Relaxed structures: Pm-3m PrCd(100) on I-42m Ag2BaGeS4(110)

10 cells of PrCd(100) on 4 of Ag2BaGeS4(110), with [010] along [001]; the film is strained by +3.9% and +0.1% in the plane and −4.2% along its normal. The learned potential PET-MAD placed the film on the substrate, for up to three pairs of terminations. DFT then relaxed up to 6 Å on each side of the interface, with the rest of the substrate held and the rest of the film rigid, and the same atoms of each slab alone.

The interface (40 Ag, 20 Ba, 30 Cd, 20 Ge, 30 Pr and 80 S atoms), relaxed in r2SCAN+rVV10:
220
Lattice="5.1118 6.1553 0 -14.8235 12.3105 0 0 0 48" pbc="T T F"
S 1.585 2.249 6.727
S -5.827 8.405 6.727
S 0.435 8.405 6.727
S -6.977 14.56 6.727
Ag -4.413 6.502 6.875
Ag 1.849 6.502 6.875
Ag -11.824 12.657 6.875
Ag -5.562 12.657 6.875
S -1.505 2.795 8.557
S -8.917 8.951 8.557
S -2.655 8.951 8.557
Ge -4.862 9.136 8.576
Ge 1.4 9.136 8.576
S -10.067 15.106 8.557
Ge -12.274 15.291 8.576
Ge -6.012 15.291 8.576
Ba -1.085 6.091 8.733
Ba -8.497 12.246 8.733
Ba -2.235 12.246 8.733
Ba -9.647 18.401 8.733
S -4.194 5.138 8.795
S 2.068 5.138 8.795
S -11.606 11.294 8.795
S -5.344 11.294 8.795
S -5.674 8.227 10.457
S 0.588 8.227 10.457
S -13.086 14.382 10.457
S -6.824 14.382 10.457
Ag -0.881 2.728 11.001
Ag -8.293 8.884 11.001
Ag -2.031 8.884 11.001
Ag -9.443 15.039 11.001
Ag -4.02 6.48 11.144
Ag 2.242 6.48 11.144
Ag -11.432 12.635 11.144
Ag -5.17 12.635 11.144
S -1.937 5.157 11.657
S -9.349 11.313 11.657
S -3.087 11.313 11.657
S -10.498 17.468 11.657
Ge 0 0 13.467
S -0.608 2.131 13.467
Ba -3.706 3.078 13.467
Ba 2.556 3.078 13.467
S -5.205 5.949 13.467
S 1.056 5.949 13.467
Ge -7.412 6.155 13.467
Ge -1.15 6.155 13.467
S -8.02 8.286 13.467
S -1.758 8.286 13.467
Ba -11.118 9.233 13.467
Ba -4.856 9.233 13.467
S -12.617 12.104 13.467
S -6.355 12.104 13.467
Ge -8.562 12.31 13.467
S -9.17 14.441 13.467
S -1.949 5.193 15.296
S 4.313 5.193 15.296
S -9.361 11.348 15.296
S -3.099 11.348 15.296
Ag -0.575 3.078 15.876
Ag -4.281 6.155 15.876
Ag 1.981 6.155 15.876
Ag -7.987 9.233 15.876
Ag -1.725 9.233 15.876
Ag -11.693 12.31 15.876
Ag -5.431 12.31 15.876
Ag -9.137 15.388 15.876
S 1.757 2.115 16.455
S -5.655 8.271 16.455
S 0.607 8.271 16.455
S -6.805 14.426 16.455
Ba 0 0 18.285
S -1.499 2.871 18.285
Ge -3.706 3.078 18.285
Ge 2.556 3.078 18.285
S -4.314 5.209 18.285
S 1.948 5.209 18.285
Ba -7.412 6.155 18.285
Ba -1.15 6.155 18.285
S -8.911 9.027 18.285
S -2.65 9.027 18.285
Ge -11.118 9.233 18.285
Ge -4.856 9.233 18.285
S -11.726 11.364 18.285
S -5.464 11.364 18.285
Ba -8.562 12.31 18.285
S -10.061 15.182 18.285
S 1.757 2.115 20.114
S -5.655 8.271 20.114
S 0.607 8.271 20.114
S -6.805 14.426 20.114
Ag -0.575 3.078 20.693
Ag -4.281 6.155 20.693
Ag 1.981 6.155 20.693
Ag -7.987 9.233 20.693
Ag -1.725 9.233 20.693
Ag -11.693 12.31 20.693
Ag -5.431 12.31 20.693
Ag -9.137 15.388 20.693
S -1.949 5.193 21.273
S 4.313 5.193 21.273
S -9.361 11.348 21.273
S -3.099 11.348 21.273
Ge 0 0 23.102
S -0.608 2.131 23.102
Ba -3.706 3.078 23.102
Ba 2.556 3.078 23.102
S -5.205 5.949 23.102
S 1.056 5.949 23.102
Ge -7.412 6.155 23.102
Ge -1.15 6.155 23.102
S -8.02 8.286 23.102
S -1.758 8.286 23.102
Ba -11.118 9.233 23.102
Ba -4.856 9.233 23.102
S -12.617 12.104 23.102
S -6.355 12.104 23.102
Ge -8.562 12.31 23.102
S -9.17 14.441 23.102
S -9.569 11.396 24.842
S -1.939 5.112 24.92
S -10.535 17.407 24.889
Ag -7.699 9.689 25.026
S -3.06 11.411 25.011
Ag -4.405 6.117 25.412
Ag -8.822 15.658 25.447
Ag -0.162 3.483 25.522
Ag -1.176 9.9 25.55
Ag -5.633 12.295 25.637
Ag -11.873 12.37 25.591
Ag 1.814 5.733 25.677
S 2.012 2.489 26.006
S -6.695 14.583 26.114
S 0.706 8.502 26.258
S -6.17 10.136 26.776
Ba 0.057 0.194 27.525
S -4.223 7.169 27.535
Ba -7.371 7.438 27.485
Ba -8.433 12.13 27.64
Ba -1.071 6.336 27.699
Ge -3.357 3.524 27.943
S -11.817 11.684 28.036
S -1.196 2.999 28.274
Ge 2.194 3.101 28.329
S 1.928 5.522 28.285
Ge -6.738 15.44 28.337
S -10.289 15.473 28.632
S -9.572 9.33 28.823
S -5.964 12.019 29.683
Pr -4.384 5.673 29.769
Ag -10.552 13.207 29.982
S 1.011 8.855 30.22
S -1.964 11.65 30.286
Ag 4.043 6.488 30.458
Ag -4.353 13.839 30.681
Ge -7.249 10.532 30.945
S -4.028 8.222 31.077
S 1.463 3.39 31.156
S -7.772 16.411 31.15
Pr -1.366 3.223 31.375
Pr 1.196 6.175 31.405
Pr -7.505 13.578 31.504
Ag -2.095 6.168 31.618
Pr -10.088 10.536 31.574
Pr -10.518 15.929 31.555
Pr -1.379 9.118 31.685
Pr -4.429 10.989 31.808
Pr -13.093 12.972 31.834
Pr -6.682 7.799 32.018
Cd 4.063 6.48 33.567
Cd -4.665 13.932 33.567
Cd -7.263 10.865 33.722
Cd -10.172 13.265 33.721
Cd 1.593 3.575 33.813
Cd 1.351 8.82 33.803
Cd -7.604 16.276 33.838
Cd -1.021 5.766 34.019
Cd -4.095 8.417 34.012
Cd -1.766 11.361 34.075
Pr -3.987 5.502 35.454
Pr -1.034 3.019 35.629
Pr -9.96 10.498 35.593
Pr -12.96 12.963 35.582
Pr -7.399 13.558 35.584
Pr -10.396 16.034 35.565
Pr 1.594 6.183 35.692
Pr -6.98 8.052 35.689
Pr -1.366 8.604 35.672
Pr -4.473 11.154 35.656
Cd 1.72 3.404 37.507
Cd -1.245 5.866 37.507
Cd 4.276 6.481 37.507
Cd -4.209 8.328 37.507
Cd 1.311 8.944 37.507
Cd -7.174 10.79 37.507
Cd -1.653 11.406 37.507
Cd -10.139 13.252 37.507
Cd -4.618 13.868 37.507
Cd -7.583 16.33 37.507
Pr -1.042 3.085 39.451
Pr -4.007 5.547 39.451
Pr 1.514 6.163 39.451
Pr -6.972 8.009 39.451
Pr -1.451 8.625 39.451
Pr -9.936 10.472 39.451
Pr -4.416 11.087 39.451
Pr -12.901 12.934 39.451
Pr -7.38 13.549 39.451
Pr -10.345 16.011 39.451
Cd 1.72 3.392 41.249
Cd -1.244 5.854 41.249
Cd 4.276 6.47 41.249
Cd -4.209 8.316 41.249
Cd 1.312 8.932 41.249
Cd -7.174 10.779 41.249
Cd -1.653 11.394 41.249
Cd -10.138 13.241 41.249
Cd -4.618 13.856 41.249
Cd -7.582 16.318 41.249

The strained slab of Pm-3m PrCd(100) alone (30 Cd and 30 Pr atoms), relaxed in r2SCAN+rVV10:
60
Lattice="5.1118 6.1553 0 -14.8235 12.3105 0 0 0 22.4" pbc="T T F"
Pr -1.107 2.989 6.654
Pr -4.072 5.451 6.655
Pr 1.449 6.066 6.654
Pr -7.037 7.913 6.657
Pr -1.515 8.527 6.654
Pr -9.999 10.373 6.656
Pr -4.482 10.991 6.655
Pr -12.965 12.837 6.654
Pr -7.447 13.453 6.657
Pr -10.408 15.913 6.656
Cd 1.653 3.296 8.364
Cd -1.311 5.758 8.366
Cd 4.209 6.374 8.363
Cd -4.274 8.221 8.365
Cd 1.245 8.836 8.365
Cd -7.24 10.684 8.37
Cd -1.721 11.296 8.363
Cd -10.207 13.142 8.368
Cd -4.687 13.76 8.368
Cd -7.647 16.224 8.366
Pr -1.107 2.988 10.253
Pr -4.072 5.451 10.253
Pr 1.45 6.066 10.253
Pr -7.036 7.912 10.252
Pr -1.515 8.528 10.253
Pr -10.001 10.374 10.255
Pr -4.48 10.99 10.255
Pr -12.967 12.838 10.254
Pr -7.446 13.454 10.254
Pr -10.41 15.915 10.252
Cd 1.653 3.297 12.139
Cd -1.311 5.759 12.139
Cd 4.209 6.375 12.139
Cd -4.276 8.221 12.139
Cd 1.245 8.837 12.139
Cd -7.241 10.684 12.139
Cd -1.72 11.299 12.139
Cd -10.205 13.146 12.139
Cd -4.685 13.761 12.139
Cd -7.649 16.223 12.139
Pr -1.109 2.978 14.083
Pr -4.074 5.441 14.083
Pr 1.447 6.056 14.083
Pr -7.038 7.903 14.083
Pr -1.518 8.518 14.083
Pr -10.003 10.365 14.083
Pr -4.482 10.98 14.083
Pr -12.968 12.827 14.083
Pr -7.447 13.443 14.083
Pr -10.412 15.905 14.083
Cd 1.654 3.286 15.881
Cd -1.311 5.748 15.881
Cd 4.21 6.363 15.881
Cd -4.276 8.21 15.881
Cd 1.245 8.825 15.881
Cd -7.24 10.672 15.881
Cd -1.72 11.288 15.881
Cd -10.205 13.134 15.881
Cd -4.684 13.75 15.881
Cd -7.649 16.212 15.881

The interface (40 Ag, 20 Ba, 30 Cd, 20 Ge, 30 Pr and 80 S atoms), relaxed in r2SCAN+rVV10:
220
Lattice="5.1118 6.1553 0 -14.8235 12.3105 0 0 0 48" pbc="T T F"
S 1.585 2.249 7.123
S -5.827 8.405 7.123
S 0.435 8.405 7.123
S -6.977 14.56 7.123
Ag -4.413 6.502 7.271
Ag 1.849 6.502 7.271
Ag -11.824 12.657 7.271
Ag -5.562 12.657 7.271
S -1.505 2.795 8.953
S -8.917 8.951 8.953
S -2.655 8.951 8.953
Ge -4.862 9.136 8.972
Ge 1.4 9.136 8.972
S -10.067 15.106 8.953
Ge -12.274 15.291 8.972
Ge -6.012 15.291 8.972
Ba -1.085 6.091 9.129
Ba -8.497 12.246 9.129
Ba -2.235 12.246 9.129
Ba -9.647 18.401 9.129
S -4.194 5.138 9.191
S 2.068 5.138 9.191
S -11.606 11.294 9.191
S -5.344 11.294 9.191
S -5.674 8.227 10.852
S 0.588 8.227 10.852
S -13.086 14.382 10.852
S -6.824 14.382 10.852
Ag -0.881 2.728 11.397
Ag -8.293 8.884 11.397
Ag -2.031 8.884 11.397
Ag -9.443 15.039 11.397
Ag -4.02 6.48 11.54
Ag 2.242 6.48 11.54
Ag -11.432 12.635 11.54
Ag -5.17 12.635 11.54
S -1.937 5.157 12.053
S -9.349 11.313 12.053
S -3.087 11.313 12.053
S -10.498 17.468 12.053
Ge 0 0 13.863
S -0.608 2.131 13.863
Ba -3.706 3.078 13.863
Ba 2.556 3.078 13.863
S -5.205 5.949 13.863
S 1.056 5.949 13.863
Ge -7.412 6.155 13.863
Ge -1.15 6.155 13.863
S -8.02 8.286 13.863
S -1.758 8.286 13.863
Ba -11.118 9.233 13.863
Ba -4.856 9.233 13.863
S -12.617 12.104 13.863
S -6.355 12.104 13.863
Ge -8.562 12.31 13.863
S -9.17 14.441 13.863
S -1.949 5.193 15.692
S 4.313 5.193 15.692
S -9.361 11.348 15.692
S -3.099 11.348 15.692
Ag -0.575 3.078 16.272
Ag -4.281 6.155 16.272
Ag 1.981 6.155 16.272
Ag -7.987 9.233 16.272
Ag -1.725 9.233 16.272
Ag -11.693 12.31 16.272
Ag -5.431 12.31 16.272
Ag -9.137 15.388 16.272
S 1.757 2.115 16.851
S -5.655 8.271 16.851
S 0.607 8.271 16.851
S -6.805 14.426 16.851
Ba 0 0 18.68
S -1.499 2.871 18.68
Ge -3.706 3.078 18.68
Ge 2.556 3.078 18.68
S -4.314 5.209 18.68
S 1.948 5.209 18.68
Ba -7.412 6.155 18.68
Ba -1.15 6.155 18.68
S -8.911 9.027 18.68
S -2.65 9.027 18.68
Ge -11.118 9.233 18.68
Ge -4.856 9.233 18.68
S -11.726 11.364 18.68
S -5.464 11.364 18.68
Ba -8.562 12.31 18.68
S -10.061 15.182 18.68
S 1.757 2.115 20.51
S -5.655 8.271 20.51
S 0.607 8.271 20.51
S -6.805 14.426 20.51
Ag -0.575 3.078 21.089
Ag -4.281 6.155 21.089
Ag 1.981 6.155 21.089
Ag -7.987 9.233 21.089
Ag -1.725 9.233 21.089
Ag -11.693 12.31 21.089
Ag -5.431 12.31 21.089
Ag -9.137 15.388 21.089
S -1.949 5.193 21.669
S 4.313 5.193 21.669
S -9.361 11.348 21.669
S -3.099 11.348 21.669
Ge 0 0 23.498
S -0.608 2.131 23.498
Ba -3.706 3.078 23.498
Ba 2.556 3.078 23.498
S -5.205 5.949 23.498
S 1.056 5.949 23.498
Ge -7.412 6.155 23.498
Ge -1.15 6.155 23.498
S -8.02 8.286 23.498
S -1.758 8.286 23.498
Ba -11.118 9.233 23.498
Ba -4.856 9.233 23.498
S -12.617 12.104 23.498
S -6.355 12.104 23.498
Ge -8.562 12.31 23.498
S -9.17 14.441 23.498
S -1.975 5.176 25.306
S -9.362 11.316 25.297
S -3.086 11.34 25.327
S -10.543 17.449 25.291
Ag -0.687 2.991 25.925
Ag -4.2 6.312 25.894
Ag 2.119 6.283 25.946
Ag -5.315 12.472 25.873
Ag -11.493 12.595 25.856
Ag -8.122 9.037 25.966
Ag -1.915 9.045 25.983
Ag -9.341 15.149 25.96
S 1.788 2.228 26.463
S 0.66 8.283 26.472
S -6.804 14.482 26.454
S -5.674 8.251 26.599
Ba -14.672 12.299 28.067
Ba -1.038 6.137 28.166
Ba -8.43 12.284 28.173
Ge -3.62 3.041 28.326
S -4.237 5.188 28.288
Ge -11.109 9.325 28.264
S -5.368 11.4 28.263
S -11.586 11.491 28.264
Ba -2.271 12.274 28.325
Ge -12.239 15.412 28.349
S -1.402 2.874 28.4
S -2.628 9.006 28.426
S -8.914 9.052 28.402
Ge -4.852 9.225 28.446
S -10.033 15.179 28.421
S 2.089 5.263 28.484
S 1.642 2.013 30.097
S 0.64 8.059 30.073
S -6.973 14.544 30.084
S -5.767 8.317 30.442
Ag -3.375 6.158 30.496
Ag -10.738 11.833 30.704
Ag -5.44 12.302 30.677
Ag 3.616 5.391 30.824
Cd -1.143 2.161 31.152
Cd 0.866 5.037 31.177
Cd -10.341 14.846 31.336
Cd -9.798 9.154 31.451
Cd -13.458 11.826 31.54
Cd -5.012 4.282 31.565
Cd -1.749 8.029 31.667
Cd -3.935 10.197 31.688
Cd -8.084 12.438 31.741
Cd -7.545 6.623 31.872
Pr -7.073 9.72 32.908
Pr 1.298 7.743 33.049
Pr 1.515 2.537 33.112
Pr -1.698 4.911 33.124
Pr -4.484 7.221 33.182
Pr -7.698 15.364 33.23
Pr 4.086 5.409 33.637
Pr -10.501 12.163 33.6
Pr -4.958 12.796 33.631
Pr -1.833 10.31 33.906
Cd 1.124 5.107 35.227
Cd -7.181 7.206 35.242
Cd -1.234 2.18 35.257
Cd -4.068 4.448 35.337
Cd -1.622 7.411 35.265
Cd -9.987 9.435 35.294
Cd -4.788 9.923 35.309
Cd -7.698 12.411 35.261
Cd -10.515 14.95 35.344
Cd -13.167 11.925 35.376
Pr 1.502 2.342 37.168
Pr -1.463 4.804 37.168
Pr 4.058 5.419 37.168
Pr -4.428 7.266 37.168
Pr 1.093 7.881 37.168
Pr -7.392 9.728 37.168
Pr -1.872 10.344 37.168
Pr -10.357 12.19 37.168
Pr -4.836 12.806 37.168
Pr -7.801 15.268 37.168
Cd -1.258 2.033 39.144
Cd -4.222 4.495 39.144
Cd 1.298 5.111 39.144
Cd -7.187 6.957 39.144
Cd -1.667 7.573 39.144
Cd -10.152 9.419 39.144
Cd -4.631 10.035 39.144
Cd -13.117 11.882 39.144
Cd -7.596 12.497 39.144
Cd -10.561 14.959 39.144
Pr 1.503 2.336 40.858
Pr -1.462 4.798 40.858
Pr 4.059 5.413 40.858
Pr -4.427 7.26 40.858
Pr 1.094 7.875 40.858
Pr -7.391 9.722 40.858
Pr -1.871 10.337 40.858
Pr -10.356 12.184 40.858
Pr -4.835 12.799 40.858
Pr -7.8 15.261 40.858

The strained slab of Pm-3m PrCd(100) alone (30 Cd and 30 Pr atoms), relaxed in r2SCAN+rVV10:
60
Lattice="5.1118 6.1553 0 -14.8235 12.3105 0 0 0 22.4" pbc="T T F"
Cd -1.204 2.019 6.523
Cd -4.198 4.474 6.539
Cd 1.345 5.069 6.524
Cd -7.125 6.919 6.536
Cd -1.629 7.572 6.535
Cd -10.114 9.425 6.528
Cd -4.571 10.002 6.537
Cd -13.068 11.848 6.536
Cd -7.572 12.473 6.528
Cd -10.512 14.943 6.537
Pr 1.545 2.315 8.338
Pr -1.421 4.782 8.327
Pr 4.096 5.404 8.334
Pr -4.38 7.242 8.347
Pr 1.143 7.847 8.327
Pr -7.349 9.704 8.327
Pr -10.317 12.174 8.345
Pr -4.797 12.79 8.32
Pr -7.754 15.24 8.341
Pr -1.83 10.321 8.357
Cd -1.216 2.027 10.282
Cd -4.171 4.474 10.281
Cd 1.339 5.096 10.282
Cd -7.151 6.951 10.281
Cd -1.613 7.554 10.283
Cd -10.104 9.405 10.282
Cd -4.599 10.031 10.281
Cd -13.079 11.865 10.284
Cd -7.546 12.477 10.281
Cd -10.518 14.956 10.282
Pr 1.543 2.327 12.187
Pr -1.422 4.789 12.187
Pr 4.099 5.405 12.187
Pr -4.386 7.251 12.187
Pr 1.134 7.867 12.187
Pr -7.351 9.713 12.187
Pr -1.83 10.329 12.187
Pr -10.316 12.175 12.187
Pr -4.795 12.791 12.187
Pr -7.76 15.253 12.187
Cd -1.216 2.018 14.163
Cd -4.181 4.48 14.163
Cd 1.339 5.096 14.163
Cd -7.146 6.942 14.163
Cd -1.625 7.558 14.163
Cd -10.111 9.405 14.163
Cd -4.59 10.02 14.163
Cd -13.075 11.867 14.163
Cd -7.555 12.482 14.163
Cd -10.519 14.944 14.163
Pr 1.544 2.321 15.877
Pr -1.421 4.783 15.877
Pr 4.1 5.398 15.877
Pr -4.386 7.245 15.877
Pr 1.135 7.86 15.877
Pr -7.35 9.707 15.877
Pr -1.83 10.322 15.877
Pr -10.315 12.169 15.877
Pr -4.794 12.785 15.877
Pr -7.759 15.247 15.877
